Relaxed structures: P63mc ZnO(0001)B on Pbam Ca2SnO4(010)

4 cells of ZnO(0001)B on 2 of Ca2SnO4(010), with [2-1-10] along [001]; the film is strained by +2.7% and +1.1% in the plane and −2.0% along its normal. The learned potential PET-MAD placed the film on the substrate, for up to three pairs of terminations. DFT then relaxed up to 6 Å on each side of the interface, with the rest of the substrate held and the rest of the film rigid, and the same atoms of each slab alone.

The interface (16 Ca, 68 O, 8 Sn and 36 Zn atoms), relaxed in r2SCAN+rVV10:
128
Lattice="-6.5358 0 0 -3.2679 -5.7479 0 0 0 56" pbc="T T F"
O -4.905 -1.869 7.526
O -1.637 -1.869 7.526
Ca -6.538 -0.511 7.763
Ca -3.27 -0.511 7.763
O -6.536 -4.233 8.832
O -3.268 -4.233 8.832
Sn -8.17 -2.897 9.262
Sn -4.902 -2.897 9.262
O -6.537 -1.609 9.842
O -3.268 -1.609 9.842
Ca -6.535 -5.338 11.083
Ca -3.267 -5.338 11.083
O -8.17 -3.673 11.144
O -4.902 -3.673 11.144
O -4.903 -0.788 12.261
O -1.635 -0.788 12.261
Ca -6.536 -2.471 12.357
Ca -3.268 -2.471 12.357
O -6.536 -4.443 13.64
O -3.268 -4.443 13.64
Sn -4.902 0 14.116
Sn -1.634 0 14.116
O -6.536 -1.305 14.591
O -3.268 -1.305 14.591
Ca -6.536 -3.277 15.874
Ca -3.268 -3.277 15.874
O -8.17 -4.962 15.986
O -4.902 -4.962 15.986
O -4.902 -2.088 17.085
O -1.634 -2.088 17.085
Ca -6.536 -0.403 17.197
Ca -3.268 -0.403 17.197
O -6.536 -4.179 18.481
O -3.268 -4.179 18.481
Sn -4.902 -2.874 18.956
Sn -1.634 -2.874 18.956
O -6.536 -1.569 19.431
O -3.268 -1.569 19.431
Ca -3.268 -5.35 20.704
Ca -6.536 -5.341 20.722
O -8.181 -3.663 20.813
O -4.891 -3.663 20.813
Ca -6.536 -2.476 22.038
Ca -3.268 -2.474 22.028
O -4.897 -0.824 21.952
O -1.64 -0.824 21.952
O -6.537 -4.528 23.067
O -3.269 -4.418 23.227
Sn -8.187 -5.632 23.742
Sn -4.886 -5.632 23.742
O -6.537 -1.185 24.282
O -3.269 -1.194 24.562
O -7.99 -4.62 25.484
O -5.084 -4.62 25.484
Ca -6.537 -2.845 25.8
Ca -3.269 -3.52 26.038
Zn -3.269 -0.043 26.181
O -4.933 -2.466 27.651
O -1.607 -2.466 27.651
O -3.27 -5.19 27.895
O -6.537 -5.419 28.045
Zn -6.538 -1.338 28.378
Zn -8.153 -4.345 28.48
Zn -4.922 -4.345 28.48
Zn -3.27 -1.619 28.487
O -8.156 -4.345 30.443
O -4.921 -4.345 30.443
O -6.538 -1.466 30.35
O -3.27 -1.529 30.425
Zn -6.538 -5.357 30.994
Zn -3.27 -5.312 30.99
Zn -4.936 -2.45 31.009
Zn -1.605 -2.451 31.008
O -6.538 -5.334 32.97
O -3.27 -5.334 32.97
O -4.904 -2.46 32.97
O -1.636 -2.46 32.97
Zn -8.172 -4.362 33.534
Zn -4.904 -4.362 33.534
Zn -6.538 -1.488 33.534
Zn -3.27 -1.488 33.534
O -8.172 -4.357 35.519
O -4.904 -4.357 35.519
O -6.538 -1.484 35.519
O -3.27 -1.484 35.519
Zn -6.538 -5.33 36.084
Zn -3.27 -5.33 36.084
Zn -4.904 -2.456 36.084
Zn -1.636 -2.456 36.084
O -6.538 -5.334 38.069
O -3.27 -5.334 38.069
O -4.904 -2.46 38.069
O -1.636 -2.46 38.069
Zn -8.172 -4.362 38.633
Zn -4.904 -4.362 38.633
Zn -6.538 -1.488 38.633
Zn -3.27 -1.488 38.633
O -8.172 -4.357 40.618
O -4.904 -4.357 40.618
O -6.538 -1.484 40.618
O -3.27 -1.484 40.618
Zn -6.538 -5.33 41.183
Zn -3.27 -5.33 41.183
Zn -4.904 -2.456 41.183
Zn -1.636 -2.456 41.183
O -6.538 -5.334 43.168
O -3.27 -5.334 43.168
O -4.904 -2.46 43.168
O -1.636 -2.46 43.168
Zn -8.172 -4.362 43.732
Zn -4.904 -4.362 43.732
Zn -6.538 -1.488 43.732
Zn -3.27 -1.488 43.732
O -8.173 -4.353 45.713
O -4.903 -4.353 45.713
O -6.538 -1.479 45.714
O -3.269 -1.478 45.675
Zn -3.269 -5.326 46.202
Zn -6.538 -5.377 46.343
Zn -4.858 -2.425 46.34
Zn -1.681 -2.426 46.343
O -6.535 -5.259 48.276
O -3.268 -5.325 48.295
O -4.95 -2.479 48.274
O -1.585 -2.481 48.276
Zn -8.148 -4.336 48.516
Zn -4.925 -4.335 48.512
Zn -6.536 -1.508 48.515

The strained slab of P63mc ZnO(0001)B alone (36 O and 36 Zn atoms), relaxed in r2SCAN+rVV10:
72
Lattice="-6.5358 0 0 -3.2679 -5.7479 0 0 0 34.56" pbc="T T F"
Zn -4.905 -0.56 6.496
O -6.636 -5.41 7.317
O -3.176 -5.41 7.316
O -4.905 -2.35 7.31
O -1.638 -2.484 7.422
Zn -4.906 -4.377 7.699
Zn -8.174 -4.256 8.05
Zn -6.656 -1.577 8.057
Zn -3.154 -1.576 8.058
O -4.906 -4.373 9.752
O -8.174 -4.38 9.997
O -6.537 -1.499 10
O -3.275 -1.499 10.001
Zn -6.508 -5.328 10.502
Zn -3.305 -5.328 10.502
Zn -4.906 -2.51 10.502
Zn -1.638 -2.476 10.546
O -6.54 -5.352 12.486
O -3.272 -5.352 12.486
O -4.906 -2.478 12.486
O -1.638 -2.478 12.486
Zn -8.174 -4.38 13.05
Zn -4.906 -4.38 13.05
Zn -6.54 -1.506 13.05
Zn -3.272 -1.506 13.05
O -8.174 -4.375 15.036
O -4.906 -4.375 15.036
O -6.54 -1.501 15.036
O -3.272 -1.501 15.036
Zn -6.54 -5.348 15.6
Zn -3.272 -5.348 15.6
Zn -4.906 -2.474 15.6
Zn -1.638 -2.474 15.6
O -6.54 -5.352 17.585
O -3.272 -5.352 17.585
O -4.906 -2.478 17.585
O -1.638 -2.478 17.585
Zn -8.174 -4.38 18.149
Zn -4.906 -4.38 18.149
Zn -6.54 -1.506 18.149
Zn -3.272 -1.506 18.149
O -8.174 -4.375 20.135
O -4.906 -4.375 20.135
O -6.54 -1.501 20.135
O -3.272 -1.501 20.135
Zn -6.54 -5.348 20.699
Zn -3.272 -5.348 20.699
Zn -4.906 -2.474 20.699
Zn -1.638 -2.474 20.699
O -6.54 -5.352 22.684
O -3.272 -5.352 22.684
O -4.906 -2.478 22.684
O -1.638 -2.478 22.684
Zn -8.174 -4.38 23.248
Zn -4.906 -4.38 23.248
Zn -6.54 -1.506 23.248
Zn -3.272 -1.506 23.248
O -8.175 -4.371 25.229
O -4.905 -4.371 25.229
O -6.541 -1.496 25.23
O -3.272 -1.495 25.191
Zn -3.272 -5.344 25.718
Zn -6.54 -5.395 25.859
Zn -4.861 -2.443 25.856
Zn -1.684 -2.444 25.859
O -6.537 -5.277 27.792
O -3.271 -5.343 27.812
O -4.952 -2.496 27.79
O -1.587 -2.499 27.793
Zn -8.15 -4.354 28.033
Zn -4.927 -4.352 28.028
Zn -6.538 -1.526 28.031

The interface (16 Ca, 68 O, 8 Sn and 36 Zn atoms), relaxed in r2SCAN+rVV10:
128
Lattice="-6.5358 0 0 -3.2679 -5.7479 0 0 0 56" pbc="T T F"
O -6.536 -4.664 7.525
O -3.268 -4.664 7.525
Sn -4.903 -0.036 8.137
Sn -1.635 -0.036 8.137
O -6.536 -1.327 8.505
O -3.268 -1.327 8.505
Ca -6.536 -3.281 9.707
Ca -3.268 -3.281 9.707
O -8.171 -4.953 9.961
O -4.904 -4.953 9.961
O -4.904 -2.093 10.973
O -1.636 -2.093 10.973
Ca -6.537 -0.406 11.159
Ca -3.269 -0.406 11.159
O -6.536 -4.179 12.405
O -3.268 -4.179 12.405
Sn -4.902 -2.874 12.847
Sn -1.634 -2.874 12.847
O -6.536 -1.569 13.322
O -3.268 -1.569 13.322
Ca -6.536 -5.345 14.606
Ca -3.268 -5.345 14.606
O -8.17 -3.66 14.717
O -4.902 -3.66 14.717
O -4.902 -0.786 15.817
O -1.634 -0.786 15.817
Ca -6.536 -2.471 15.928
Ca -3.268 -2.471 15.928
O -6.536 -4.443 17.212
O -3.268 -4.443 17.212
Sn -4.902 0 17.687
Sn -1.634 0 17.687
O -6.536 -1.305 18.162
O -3.268 -1.305 18.162
Ca -6.536 -3.277 19.446
Ca -3.268 -3.277 19.446
O -8.17 -4.962 19.558
O -4.902 -4.962 19.558
O -4.902 -2.101 20.648
O -1.634 -2.086 20.653
Ca -6.532 -0.408 20.735
Ca -3.271 -0.408 20.735
O -6.544 -4.164 22.051
O -3.259 -4.164 22.051
Sn -4.902 -2.861 22.533
Sn -1.634 -2.83 22.536
O -6.517 -1.548 22.956
O -3.286 -1.548 22.957
Ca -6.585 -5.319 24.152
Ca -3.218 -5.319 24.152
O -8.17 -3.567 24.432
O -4.902 -3.616 24.44
O -1.634 -0.595 25.308
O -4.902 -0.666 25.49
Ca -6.558 -2.27 25.657
Ca -3.247 -2.27 25.657
Zn -4.901 -4.963 26.611
O -4.901 -3.084 27.337
Zn -4.901 -0.287 27.432
O -1.633 -2.725 27.631
O -6.392 -5.525 27.85
O -3.411 -5.525 27.85
Zn -6.542 -3.619 28.468
Zn -3.261 -3.619 28.468
Zn -1.634 -0.973 28.56
O -4.901 -0.727 30.298
O -6.524 -3.595 30.376
O -3.279 -3.595 30.376
O -1.633 -0.765 30.453
Zn -6.588 -5.546 30.934
Zn -3.214 -5.546 30.934
Zn -1.633 -2.671 31
Zn -4.901 -2.55 30.95
O -6.535 -5.509 32.929
O -3.267 -5.509 32.929
O -4.901 -2.635 32.929
O -1.633 -2.635 32.929
Zn -6.535 -3.607 33.493
Zn -3.267 -3.607 33.493
Zn -4.901 -0.733 33.493
Zn -1.633 -0.733 33.493
O -6.535 -3.612 35.479
O -3.267 -3.612 35.479
O -4.901 -0.738 35.479
O -1.633 -0.738 35.479
Zn -6.535 -5.513 36.043
Zn -3.267 -5.513 36.043
Zn -4.901 -2.639 36.043
Zn -1.633 -2.639 36.043
O -6.535 -5.509 38.028
O -3.267 -5.509 38.028
O -4.901 -2.635 38.028
O -1.633 -2.635 38.028
Zn -6.535 -3.607 38.593
Zn -3.267 -3.607 38.593
Zn -4.901 -0.733 38.593
Zn -1.633 -0.733 38.593
O -6.535 -3.612 40.578
O -3.267 -3.612 40.578
O -4.901 -0.738 40.578
O -1.633 -0.738 40.578
Zn -6.535 -5.513 41.142
Zn -3.267 -5.513 41.142
Zn -4.901 -2.639 41.142
Zn -1.633 -2.639 41.142
O -6.535 -5.509 43.127
O -3.267 -5.509 43.127
O -4.901 -2.635 43.127
O -1.633 -2.635 43.127
Zn -6.535 -3.607 43.692
Zn -3.267 -3.607 43.692
Zn -4.901 -0.733 43.692
Zn -1.633 -0.733 43.692
O -6.535 -3.618 45.634
O -3.268 -3.617 45.673
O -4.902 -0.742 45.672
O -1.632 -0.742 45.672
Zn -3.267 -5.517 46.162
Zn -6.535 -5.466 46.303
Zn -4.947 -2.669 46.302
Zn -1.588 -2.67 46.299
O -6.533 -5.584 48.235
O -4.85 -2.614 48.236
O -1.679 -2.617 48.233
O -3.266 -5.518 48.255
Zn -3.265 -3.587 48.474
Zn -4.877 -0.759 48.476
Zn -1.654 -0.761 48.471

The interface (16 Ca, 68 O, 8 Sn and 36 Zn atoms), relaxed in r2SCAN+rVV10:
128
Lattice="-6.5358 0 0 -3.2679 -5.7479 0 0 0 53.76" pbc="T T F"
O -8.17 -5.042 6.678
O -4.902 -5.042 6.678
Ca -6.535 -3.573 6.681
Ca -3.267 -3.573 6.681
O -4.902 -2.159 7.658
O -1.634 -2.159 7.658
Ca -6.535 -0.454 7.806
Ca -3.267 -0.454 7.806
O -6.537 -4.192 9.127
O -3.269 -4.192 9.127
Sn -8.17 -2.888 9.563
Sn -4.902 -2.888 9.563
O -6.536 -1.583 10.037
O -3.268 -1.583 10.037
Ca -6.536 -5.345 11.319
Ca -3.268 -5.345 11.319
O -8.17 -3.66 11.431
O -4.902 -3.66 11.431
O -4.902 -0.786 12.53
O -1.634 -0.786 12.53
Ca -6.536 -2.471 12.642
Ca -3.268 -2.471 12.642
O -6.536 -4.443 13.926
O -3.268 -4.443 13.926
Sn -4.902 0 14.401
Sn -1.634 0 14.401
O -6.536 -1.305 14.876
O -3.268 -1.305 14.876
Ca -6.536 -3.277 16.16
Ca -3.268 -3.277 16.16
O -8.17 -4.962 16.271
O -4.902 -4.962 16.271
O -4.902 -2.088 17.371
O -1.634 -2.088 17.371
Ca -6.536 -0.403 17.482
Ca -3.268 -0.403 17.482
O -6.536 -4.179 18.766
O -3.268 -4.179 18.766
Sn -4.902 -2.874 19.241
Sn -1.634 -2.874 19.241
O -6.536 -1.565 19.675
O -3.268 -1.569 19.733
Ca -3.269 -5.375 20.963
Ca -6.537 -5.299 21.009
O -8.165 -3.644 21.119
O -4.908 -3.644 21.119
Ca -3.269 -2.384 22.137
O -4.931 -0.738 22.188
O -1.607 -0.738 22.188
Ca -6.537 -2.491 22.461
O -6.537 -4.555 23.641
O -3.27 -4.379 23.69
Sn -4.885 -0.038 24.114
Sn -1.654 -0.039 24.114
O -3.27 -1.39 24.327
O -6.538 -1.222 24.434
Zn -3.27 -3.138 25.07
O -8.152 -5.606 26.214
O -4.926 -5.606 26.213
O -6.542 -2.888 26.681
Zn -6.54 -0.99 26.787
O -3.273 -2.836 26.866
Zn -3.271 -0.826 27.001
Zn -8.085 -3.838 27.183
Zn -4.997 -3.837 27.182
O -6.541 -0.857 28.859
O -3.273 -0.847 28.954
O -8.174 -3.789 29.122
O -4.909 -3.789 29.121
Zn -8.207 -5.699 29.599
Zn -4.876 -5.699 29.599
Zn -3.274 -2.77 29.573
Zn -6.541 -2.742 29.563
O -8.176 -5.661 31.557
O -4.908 -5.661 31.557
O -6.542 -2.787 31.557
O -3.274 -2.787 31.557
Zn -8.176 -3.759 32.122
Zn -4.908 -3.759 32.122
Zn -6.542 -0.885 32.122
Zn -3.274 -0.885 32.122
O -8.176 -3.764 34.107
O -4.908 -3.764 34.107
O -6.542 -0.89 34.107
O -3.274 -0.89 34.107
Zn -8.175 -5.665 34.671
Zn -4.908 -5.665 34.671
Zn -6.542 -2.792 34.671
Zn -3.274 -2.792 34.671
O -8.176 -5.661 36.656
O -4.908 -5.661 36.656
O -6.542 -2.787 36.656
O -3.274 -2.787 36.656
Zn -8.176 -3.759 37.221
Zn -4.908 -3.759 37.221
Zn -6.542 -0.885 37.221
Zn -3.274 -0.885 37.221
O -8.176 -3.764 39.206
O -4.908 -3.764 39.206
O -6.542 -0.89 39.206
O -3.274 -0.89 39.206
Zn -8.175 -5.665 39.77
Zn -4.908 -5.665 39.77
Zn -6.542 -2.792 39.77
Zn -3.274 -2.792 39.77
O -8.176 -5.661 41.755
O -4.908 -5.661 41.755
O -6.542 -2.787 41.755
O -3.274 -2.787 41.755
Zn -8.176 -3.759 42.32
Zn -4.908 -3.759 42.32
Zn -6.542 -0.885 42.32
Zn -3.274 -0.885 42.32
O -8.175 -3.768 44.3
O -4.909 -3.768 44.301
O -6.542 -0.895 44.301
O -3.273 -0.896 44.262
Zn -6.541 -2.795 44.79
Zn -8.13 -5.696 44.928
Zn -4.953 -5.695 44.93
Zn -3.274 -2.744 44.931
O -8.222 -5.643 46.861
O -4.857 -5.64 46.864
O -3.271 -2.862 46.863
O -6.54 -2.796 46.883
Zn -8.197 -3.787 47.099
Zn -4.883 -3.785 47.104
Zn -6.54 -0.865 47.102
